Relaxed structures: NaAcTe2

One point defect at a time was put into NaAcTe2: Na vacancy; Ac interstitial; Li interstitial. The perfect cell has 28 atoms. Its lattice was held, and the atoms relaxed.

NaAcTe2 (R-3m), relaxed in r2SCAN (VASP):
{"group": "R-3m", "cell": {"a": 4.772, "c": 22.586}, "sites": [["Ac", "3b", 0, 0, 0.5], ["Na", "3a", 0, 0, 0], ["Te", "6c", 0, 0, 0.2501]]}

NaAcTe2 (R-3m), relaxed in PBEsol (VASP):
{"group": "R-3m", "cell": {"a": 4.718, "c": 22.198}, "sites": [["Ac", "3b", 0, 0, 0.5], ["Na", "3a", 0, 0, 0], ["Te", "6c", 0, 0, 0.2503]]}

A neutral Na vacancy in NaAcTe2 (R-3m), 28-atom cell, relaxed in r2SCAN (VASP):
{"group": "R-3", "cell": {"a": 12.627, "c": 22.586}, "sites": [["Ac", "3b", 0, 0, 0.5], ["Ac", "18f", 0.0478, 0.8112, 0.1635], ["Na", "18f", 0.049, 0.8093, 0.6669], ["Te", "6c", 0, 0, 0.249], ["Te", "18f", 0.0494, 0.8046, 0.9167], ["Te", "18f", 0.0499, 0.8115, 0.4163]]}

A neutral Na vacancy in NaAcTe2 (R-3m), 28-atom cell, relaxed in PBEsol (VASP):
{"group": "R-3", "cell": {"a": 12.482, "c": 22.198}, "sites": [["Ac", "3b", 0, 0, 0.5], ["Ac", "18f", 0.0473, 0.8107, 0.1632], ["Na", "18f", 0.0486, 0.8104, 0.6671], ["Te", "6c", 0, 0, 0.2489], ["Te", "18f", 0.0489, 0.8046, 0.9173], ["Te", "18f", 0.0508, 0.8119, 0.4162]]}

A neutral Li interstitial in NaAcTe2 (R-3m), 28-atom cell, spin-polarized, relaxed in r2SCAN (VASP):
{"group": "R3", "cell": {"a": 12.627, "c": 22.586}, "sites": [["Ac", "3a", 0, 0, 0.2029], ["Ac", "9b", 0.0461, 0.8085, 0.8861], ["Ac", "9b", 0.1432, 0.425, 0.2174], ["Li", "3a", 0, 0, 0.3498], ["Na", "3a", 0, 0, 0.719], ["Na", "9b", 0.0594, 0.7942, 0.386], ["Na", "9b", 0.1363, 0.4257, 0.7162], ["Te", "3a", 0, 0, 0.4675], ["Te", "3a", 0, 0, 0.97], ["Te", "9b", 0.0465, 0.8028, 0.13], ["Te", "9b", 0.0511, 0.8152, 0.6344], ["Te", "9b", 0.1416, 0.43, 0.469], ["Te", "9b", 0.1534, 0.4419, 0.9674]]}

A neutral Li interstitial in NaAcTe2 (R-3m), 28-atom cell, spin-polarized, relaxed in PBEsol (VASP):
{"group": "R3", "cell": {"a": 12.482, "c": 22.198}, "sites": [["Ac", "3a", 0, 0, 0.2018], ["Ac", "9b", 0.0453, 0.808, 0.8863], ["Ac", "9b", 0.143, 0.4246, 0.2176], ["Li", "3a", 0, 0, 0.3496], ["Na", "3a", 0, 0, 0.7193], ["Na", "9b", 0.0611, 0.7973, 0.3858], ["Na", "9b", 0.1361, 0.4249, 0.7163], ["Te", "3a", 0, 0, 0.4679], ["Te", "3a", 0, 0, 0.9707], ["Te", "9b", 0.0464, 0.8019, 0.1295], ["Te", "9b", 0.0511, 0.8158, 0.6347], ["Te", "9b", 0.1412, 0.4304, 0.4692], ["Te", "9b", 0.1543, 0.442, 0.967]]}
